Relaxed structures: amorphous Hf13Te87 oxide

A learned potential made each cell by melting and quenching, and DFT then relaxed it at 0 K.

A cell of the glass, with its volume free (Hf4O66Te29), relaxed in r2SCAN+rVV10:
99
Lattice="11.6476 0 0 0 11.6476 0 0 0 11.6476" pbc="T T T"
O 0.202 2.296 0.146
O 3.747 8.404 0.449
O 1.251 11.131 0.414
O 10.283 11.332 0.466
Te 6.341 5.11 0.638
Te 5.977 8.47 1.129
Te 11.374 3.752 1.165
O 10.236 7.434 1.328
O 1.531 8.002 1.279
O 9.645 2.973 1.733
Te 8.884 9.982 1.664
O 5.557 6.712 1.75
Te 0.49 0.387 1.926
O 7.803 5.075 1.858
Te 2.933 9.291 2.014
Te 3.892 1.79 2.073
O 7.706 11.39 2.06
O 7.516 8.639 2.297
O 4.9 9.25 2.514
O 2.375 0.741 2.591
O 6.988 2.531 2.631
O 5.147 0.584 2.699
O 0.586 3.178 2.747
O 0.57 10.409 2.981
Te 8.43 3.628 3.076
O 10.757 5.419 3.081
Te 11.255 7.224 3.062
O 3.973 2.995 3.463
O 1.903 5.582 3.489
O 2.76 8.208 3.623
Hf 6.965 0.663 3.761
O 9.837 8.043 3.973
O 8.784 1.773 4.166
Te 3.4 6.44 4.173
O 11.458 0.818 4.345
Te 7.934 6.986 4.317
Hf 0.531 4.241 4.494
O 8.673 11.081 4.806
O 6.174 6.249 4.883
Te 0.874 11.054 5.092
O 6.074 11.08 5.1
O 7.418 8.614 5.178
O 3.689 0.61 5.272
O 1.97 3.259 5.304
O 10.597 3.288 5.335
O 6.101 2.111 5.411
Hf 3.79 2.617 5.509
O 11.595 6.014 5.469
Te 9.989 1.557 5.666
O 2.622 6.794 5.826
O 11.168 10.047 5.831
Te 4.393 10.575 5.786
O 4.556 4.469 5.929
O 8.757 6.222 5.862
Te 8.948 9.652 5.962
Te 6.355 4.941 6.331
O 0.812 0.74 6.665
O 8.447 2.343 6.913
Te 10.681 6.635 6.966
Te 6.738 1.624 7.23
O 8.088 10.608 7.419
O 2.895 10.976 7.398
O 3.327 2.125 7.546
O 3.453 8.544 7.54
O 5.759 6.229 7.567
O 5.303 10.43 7.565
O 1.66 4.807 7.7
Te 2.602 6.796 7.807
O 0.81 7.404 7.751
O 6.103 3.275 7.928
O 10.62 5.097 8.044
Te 1.985 0.918 8.136
O 0.566 2.426 8.507
O 7.96 5.445 8.84
Te 4.064 9.749 8.921
O 8.112 8.223 8.994
Te 4.202 4.02 9.182
Te 0.724 4.157 9.167
Hf 6.544 6.866 9.32
Te 7.991 10.075 9.354
O 9.838 10.447 9.381
O 7.391 1.36 9.489
O 5.424 8.524 9.504
Te 8.807 4.118 9.807
O 2.462 7.77 9.881
O 2.525 4.079 10.178
O 5.061 5.442 10.161
O 4.731 2.605 10.371
O 5.199 11.472 10.435
Te 11.376 10.826 10.654
Te 6.161 1.325 10.888
O 7.381 3.818 11.046
O 9.816 5.175 11.01
O 11.53 8.985 11.013
O 0.472 6.382 11.123
Te 10.447 7.279 11.084
O 7.08 6.568 11.313
Te 2.393 6.942 11.541
O 8.348 9.491 11.577

A cell of the glass, with its volume free (Hf5O68Te29), relaxed in r2SCAN+rVV10:
102
Lattice="11.7069 0 0 0 11.7069 0 0 0 11.7069" pbc="T T T"
O 0.496 2.993 0.441
Te 5.277 10.395 0.382
O 7.604 1.091 0.451
O 4.427 3.868 0.486
O 3.302 10.169 0.742
O 9.516 6.188 0.859
Te 8.551 7.837 0.933
Hf 3.512 5.67 1.024
O 6.96 6.859 1.157
O 2.715 7.54 1.342
Te 8.806 0.226 1.729
O 7.462 3.568 1.658
O 5.296 9.165 1.901
Te 0.341 4.032 1.997
O 7.493 10.658 2.103
O 10.075 2.657 2.243
O 2.156 4.643 2.153
O 1.068 9.703 2.207
Te 2.937 9.087 2.322
O 4.878 5.896 2.608
O 3.432 1.762 2.687
Te 5.335 1.62 2.845
O 10.205 10.319 2.943
O 0.879 2.43 2.963
Te 6.719 6.056 2.994
O 8.023 1.288 3.193
Te 8.692 3.162 3.378
Te 11.41 8.969 3.375
O 7.025 7.835 3.615
Hf 6.312 9.867 3.636
O 5.268 11.607 3.666
O 1.632 7.653 3.909
O 10.63 4.732 3.968
Te 2.262 2.196 4.273
O 5.572 2.756 4.283
O 1.921 0.328 4.403
Te 10.94 1.066 4.758
O 7.856 10.041 4.928
O 9.573 2.344 5.045
O 6.109 5.589 4.973
Te 4.406 4.813 5.125
O 0.122 9.683 5.1
O 5.114 9.264 5.202
O 1.342 5.165 5.416
Te 8.694 8.437 5.431
O 0.519 2.271 5.493
O 3.675 6.535 5.543
O 11.287 6.913 5.737
Te 1.694 7.044 5.672
Te 10.991 5.022 5.754
O 8.917 5.75 5.804
Te 2.873 10.927 5.905
O 3.895 0.71 6.269
O 10.53 0.24 6.376
O 7.252 7.791 6.522
O 4.87 4.339 6.927
Te 5.357 8.463 6.903
O 9.571 9.133 6.927
O 8.035 3.49 6.992
Hf 11.296 10.164 7.066
O 1.429 11.274 7.08
O 2.597 3.082 7.168
Te 7.809 5.394 7.267
O 6.302 9.996 7.619
O 3.807 9.917 7.683
Te 4.297 2.576 7.82
Te 8.537 1.91 7.975
O 0.763 8.798 8.043
Te 1.261 1.81 8.182
O 9.181 5.694 8.53
O 10.14 2.583 8.638
O 10.53 10.907 8.841
Te 5.182 11.103 8.788
O 2.971 1.307 8.92
O 3.01 7.253 8.874
O 6.262 7.76 9.152
O 7.388 2.259 9.377
O 0.982 3.329 9.357
O 4.217 3.543 9.518
Te 1.983 8.664 9.474
Te 1.129 5.598 9.664
Te 5.463 6.168 9.751
O 6.904 11.178 9.772
Te 7.94 9.498 9.863
O 0.521 0.999 9.952
O 4.572 9.97 10.228
O 11.14 5.015 10.441
O 7.1 5.319 10.387
O 0.762 7.422 10.37
Hf 11.032 2.744 10.55
Hf 9.131 5.577 10.591
Te 11.034 11.17 10.621
O 8.759 7.659 10.725
Te 3.527 2.578 11.127
O 2.205 5.211 11.112
O 9.252 10.262 11.118
O 10.106 1.001 11.172
O 4.854 1.306 11.183
O 9.087 3.563 11.153
O 4.73 6.653 11.376
O 6.903 9.169 11.479
Te 7.251 2.885 11.567

A cell of the glass, with its volume free (Hf4O66Te29), relaxed in r2SCAN+rVV10:
99
Lattice="11.5936 0 0 0 11.5936 0 0 0 11.5936" pbc="T T T"
Te 3.92 4.901 0.08
Te 11.265 8.916 0.145
O 0.987 10.282 0.429
O 10.448 0.65 0.526
Te 6.32 11.223 0.611
O 2.976 6.343 0.915
O 3.856 2.143 1.119
Te 4.11 8.074 1.067
O 7.793 4.026 1.151
O 1.68 3.871 1.332
O 1.696 0.877 1.408
O 10.456 4.259 1.422
Te 0.304 5.426 1.422
O 5.667 9.626 1.535
O 10.461 9.707 1.658
Te 5.5 2.615 1.91
O 4.855 4.486 1.912
O 10.453 7.012 1.968
Hf 11.516 11.516 2.128
O 2.804 8.739 2.224
O 5.166 7.216 2.34
O 7.417 11.193 2.416
Te 2.158 2.362 2.456
Te 8.776 4.745 2.688
O 0.257 2.073 2.95
O 8.188 8.409 2.979
O 0.401 5.304 3.413
O 1.119 10.396 3.393
Te 9.972 8.128 3.473
Te 6.651 9.91 3.536
O 10.196 0.212 3.627
O 9.086 3.162 3.605
O 6.939 4.867 3.63
O 4.869 2.445 3.661
Hf 5.019 5.727 3.738
O 3.022 5.476 3.833
O 5.066 11.193 3.863
Te 2.462 9.407 4.154
O 1.387 7.778 4.391
Hf 10.548 1.951 4.452
O 9.629 6.604 4.629
Te 1.498 5.887 4.828
O 3.056 0.854 4.933
O 4.892 7.297 5.056
O 7.479 10.974 5.076
Te 5.003 0.954 5.246
O 11.415 3.758 5.539
O 5.141 4.597 5.48
O 0.401 1.059 5.741
O 9.03 8.84 5.803
Te 6.92 4.27 5.87
O 1.707 10.155 5.993
O 7.234 6.19 6.094
Te 9.053 10.72 6.122
O 9.425 2.153 6.292
Te 1.958 0.382 6.493
Te 5.939 7.698 6.608
O 4.62 11.221 6.63
Hf 9.324 6.956 6.663
O 11.459 6.977 6.747
O 3.996 2.394 6.863
Te 10.505 3.442 7.146
O 9.309 4.91 7.074
O 6.412 3.841 7.744
O 2.367 7.438 7.672
O 8.215 10.768 7.74
O 4.932 6.562 7.788
O 7.744 7.504 8.036
O 4.589 9.063 7.967
Te 0.478 8.211 8.074
O 10.017 8.102 8.343
Te 4.813 2.977 8.41
Te 5.327 11.061 8.55
O 5.858 1.42 8.729
Te 3.754 7.675 8.971
O 3.543 11.566 8.988
Te 1.169 5.08 9.107
O 1.608 3.019 9.169
Te 8.409 8.755 9.377
O 0.545 7.004 9.551
O 10.521 2.062 9.746
O 2.916 5.481 9.718
O 2.246 9.31 9.828
O 1.145 0.432 9.877
O 6.59 8.086 10.329
O 7.704 5.422 10.36
O 10.401 9.928 10.401
Te 0.579 2.225 10.594
O 5.307 10.624 10.646
Te 9.281 0.316 10.694
O 0.256 4.62 10.677
Te 2.537 10.957 10.688
Te 7.777 3.468 10.851
O 9.021 7.627 10.87
O 5.927 3.306 11.033
O 5.227 6.174 11.242
O 7.963 1.533 11.515
Te 7.294 6.829 11.527
O 7.963 10.558 11.472

A cell of the glass, with its volume free (Hf4O66Te29), relaxed in r2SCAN+rVV10:
99
Lattice="11.416 0 0 0 11.416 0 0 0 11.416" pbc="T T T"
O 7.064 5.629 0.27
Te 1.28 0.187 0.53
Te 9.227 8.54 0.539
Te 1.926 7.253 0.566
O 3.496 10.809 0.566
O 2.769 4.665 0.682
Te 5.832 7.011 0.775
O 11.08 1.342 0.871
Te 5.911 2.917 1.059
O 0.782 8.67 1.062
O 9.538 4.523 1.239
O 7.536 8.148 1.25
Te 5.04 10.63 1.671
O 6.4 1.464 2.17
O 1.555 0.716 2.346
O 1.494 6.381 2.266
O 9.988 7.764 2.26
O 10.639 10.442 2.414
O 9.028 1.523 2.451
Te 2.411 4.596 2.507
O 4.984 8.932 2.463
Te 8.485 5.256 2.609
O 3.796 2.735 2.773
O 7.195 3.937 2.781
O 4.114 5.572 2.832
Hf 10.934 1.036 3.053
Te 11.361 8.852 3.075
O 4.145 11.308 3.285
O 6.313 6.709 3.739
Te 7.657 1.452 3.782
O 0.194 2.859 3.798
Te 3.176 1.407 3.949
O 7.308 11.048 3.946
Te 6.925 8.497 3.969
O 9.623 4.753 4.089
Te 4.875 5.261 4.591
O 10.139 8.972 4.652
O 0.382 11.385 4.719
O 9.631 1.245 4.767
O 3.117 4.623 4.987
O 5.592 9.074 5.144
O 4.555 1.636 5.308
Te 10.665 3.642 5.251
Te 3.623 8.491 5.258
O 0.448 5.232 5.404
O 4.465 6.791 5.723
O 7.861 7.97 5.679
O 1.902 7.468 5.798
Te 9.701 7.494 5.943
Te 10.454 11.304 6.025
O 8.458 3.69 6.311
O 7.452 0.97 6.627
Te 1.75 5.788 6.705
Te 5.969 11.15 6.657
O 2.177 1.609 6.93
O 3.77 9.367 6.876
O 10.728 1.611 7.024
Te 4.037 2.586 7.151
O 6 3.191 7.251
O 10.227 8.637 7.325
O 0.467 10.962 7.481
Te 7.765 2.693 7.69
O 8.927 6.56 7.722
O 6.933 10.046 7.845
O 4.801 0.884 7.872
Te 6.971 6.036 7.883
O 0.461 6.546 7.885
Te 0.827 1.429 8.255
O 0.728 3.615 8.289
O 4.84 5.332 8.353
Te 1.636 9.386 8.473
Te 8.805 10.619 8.787
O 7.596 4.572 8.979
O 3.629 2.588 9.107
Hf 10.401 7.313 9.094
O 6.817 7.211 9.262
O 2.213 11.024 9.28
Te 4.842 8.597 9.358
O 2.461 5.183 9.469
O 10.382 5.16 9.6
O 0.223 8.883 9.618
O 4.915 10.451 9.586
O 8.858 8.983 9.718
O 2.911 8.492 9.787
O 7.757 0.352 9.855
O 10.275 0.075 10.05
Te 4.226 4.673 9.993
Hf 3.908 0.703 10.055
Te 0.707 4.392 10.07
O 9.693 2.795 10.317
O 4.541 6.458 10.75
Hf 8.703 4.618 10.794
O 0.646 6.393 10.863
O 9.425 6.937 10.989
O 2.224 1.536 11.075
Te 9.223 1.203 11.233
O 5.564 8.649 11.157
O 5.175 1.596 11.297
O 7.462 2.999 11.397

A cell of the glass, with its volume free (Hf5O68Te29), relaxed in r2SCAN+rVV10:
102
Lattice="11.6669 0 0 0 11.6669 0 0 0 11.6669" pbc="T T T"
O 11.581 6.594 0.008
O 1.104 4.217 0.324
O 2.592 6.843 0.377
O 7.914 8.861 0.487
Te 5.519 5.625 0.664
O 1.211 0.457 0.821
O 1.548 9.369 0.819
O 7.318 5.718 1.224
Te 9.668 8.879 1.232
O 10.16 4.623 1.338
O 4.775 0.278 1.452
Te 0.175 5.402 1.476
Hf 3.347 8.441 1.533
O 5.065 4.098 1.606
O 8.631 0.93 1.81
Te 7.195 2.217 1.9
O 4.914 6.949 1.904
O 9.439 7.335 2.317
Te 0.911 11.148 2.396
Hf 8.735 5.422 2.61
O 4.854 9.383 2.711
O 2.74 10.525 2.696
O 9.313 9.985 2.752
O 7.96 3.552 2.918
O 2.529 7.276 3.112
Te 4.426 11.535 3.195
Te 6.456 8.544 3.331
O 6.615 1.18 3.38
O 3.484 1.652 3.469
Hf 8.449 0.025 3.813
O 0.984 0.797 3.756
Te 3.259 5.666 3.818
O 0.009 8.96 3.84
O 1.66 4.708 3.875
O 10.37 5.15 3.981
O 6.941 10.234 4.027
O 7.717 6.19 4.239
O 9.467 1.624 4.316
Te 2.185 2.042 4.842
Te 10.049 8.925 4.819
O 5.708 7.985 4.97
O 9.681 10.697 5.217
Te 5.515 3.187 5.366
O 3.622 3.435 5.441
Te 1.265 8.035 5.44
O 3.147 6.521 5.531
O 2.514 9.385 5.474
Te 11.282 5.233 5.577
O 5.61 5.071 5.749
O 7.954 3.965 5.808
O 3.002 0.573 5.905
O 7.666 0.778 5.911
Te 7.45 5.774 6.043
Hf 9.203 2.321 6.1
Te 4.659 9.541 6.109
O 10.858 3.537 6.257
O 11.308 8.803 6.339
O 9.82 6.158 6.457
O 10.565 1.017 6.935
O 6.421 10.066 6.964
O 5.554 2.485 7.083
O 4.652 8.006 7.335
O 1.734 2.197 7.408
O 1.733 7.524 7.38
Te 6.958 0.163 7.565
Te 3.352 6.559 7.598
O 3.855 10.336 7.736
Te 2.674 0.435 7.856
O 1.058 11.171 7.906
Te 10.591 11.211 8.021
O 8.417 2.41 8.092
O 8.743 8.054 8.097
O 8.554 11.104 8.238
O 1.074 4.716 8.363
O 8.452 5.237 8.507
Te 0.382 3.032 8.578
Te 9.773 6.578 8.667
O 5.465 4.879 8.825
Te 4.466 3.374 8.87
O 3.355 7.424 9.428
O 10.757 0.645 9.601
Te 8.353 3.472 9.645
O 5.811 2.257 9.729
Hf 4.462 9.194 9.688
O 6.298 8.211 9.759
O 5.566 11.01 9.887
O 10.161 3.667 10.006
Te 8.028 8.811 10.02
O 2.771 10.403 10.049
O 0.808 8.41 10.054
O 1.39 2.275 10.167
O 8.988 7.186 10.436
Te 1.56 6.679 10.501
O 3.567 3.949 10.666
O 3.664 1.209 10.801
O 8.332 1.558 10.761
Te 1.12 10.176 10.82
Te 5.478 0.808 11.055
Te 10.001 0.975 11.427
O 4.32 8.981 11.6
O 9.822 10.806 11.612
Te 2.493 2.711 11.661

A cell of the glass, with its volume free (Hf4O66Te29), relaxed in r2SCAN+rVV10:
99
Lattice="11.4861 0 0 0 11.4861 0 0 0 11.4861" pbc="T T T"
O 1.832 7.92 0.335
O 4.316 9.507 0.372
Te 5.325 5.643 0.502
O 3.498 5.314 0.709
O 10.084 0.163 0.795
O 7.579 2.018 0.833
O 1.642 1.118 0.956
Te 6.1 8.833 1.532
O 4.645 0.555 1.573
O 10.925 9.068 1.702
Te 1.293 9.209 1.692
O 7.957 5.453 1.839
Te 9.154 6.906 1.83
O 0.515 5.121 1.934
O 5.158 7.184 1.852
O 5.544 4.48 2.135
O 7.527 10.977 2.127
Te 11.288 3.394 2.333
O 7.875 8.202 2.421
Te 2.982 1.782 2.452
Te 7.177 1.274 2.57
Te 9.793 10.914 2.601
O 1.33 7.664 2.917
O 11.483 0.095 3.072
O 9.043 1.255 3.122
O 1.413 2.809 3.234
Te 2.144 5.989 3.164
O 2.553 0.171 3.412
Te 6.632 5.24 3.541
O 9.813 6.703 3.542
O 7.582 3.554 3.807
O 10.382 3.897 3.839
O 3.978 2.245 4.153
O 3.612 6.93 4.373
O 1.091 5.57 4.603
Te 1.185 0.186 4.851
O 5.472 4.568 4.962
O 5.976 8.622 5.007
O 1.041 9.806 5.047
Hf 10.585 5.638 5.131
O 6.931 1.631 5.339
Te 3.602 3.514 5.523
O 8.551 5.161 5.586
Te 3.724 8.324 5.621
Te 8.194 3.257 5.675
Te 7.672 9.047 5.66
O 2.822 11.482 6.037
O 1.94 2.588 6.115
O 10.822 7.317 6.081
Te 5.796 0.558 6.458
O 10.922 4.047 6.467
O 2.182 7.706 6.629
O 10.315 10.316 6.606
O 7.285 10.682 6.556
O 4.601 2.437 6.76
Hf 0.314 8.821 6.839
Te 6.237 5.837 6.99
O 4.57 7.316 7.04
O 0.1 1.105 7.238
O 6.979 3.869 7.166
O 1.938 4.973 7.176
O 7.629 8.012 7.224
Te 0.839 3.436 7.534
Te 9.949 0.355 7.684
O 4.699 4.915 7.762
Te 2.589 0.121 7.927
O 6.469 1.31 8.042
O 1.621 10.016 8.044
Hf 2.983 6.311 8.154
O 4.309 10.927 8.207
O 10.763 8.487 8.545
Hf 5.433 3.074 8.685
O 6.702 6.189 8.815
O 11.199 4.982 8.913
O 9.895 2.488 9.059
O 3.437 2.703 9.107
O 1.608 7.456 9.158
Te 9.148 4.168 9.261
Te 7.027 8.207 9.286
O 8.247 9.872 9.259
O 10.512 11.112 9.395
O 7.404 3.223 9.849
O 2.308 5.045 9.819
O 8.702 7.475 9.818
O 4.06 7.282 9.869
Te 9.869 9.152 9.986
Te 2.731 8.583 10.196
O 5.539 1.733 10.429
O 4.922 4.269 10.412
Te 7.384 1.279 10.536
Te 0.278 5.257 10.696
Te 3.105 3.606 10.812
O 9.836 4.569 11.037
O 6.359 11.007 11.133
O 0.866 3.519 11.165
Te 0.243 0.597 11.259
O 0.923 10.337 11.262
Te 4.511 11.374 11.284
O 6.887 8.188 11.443
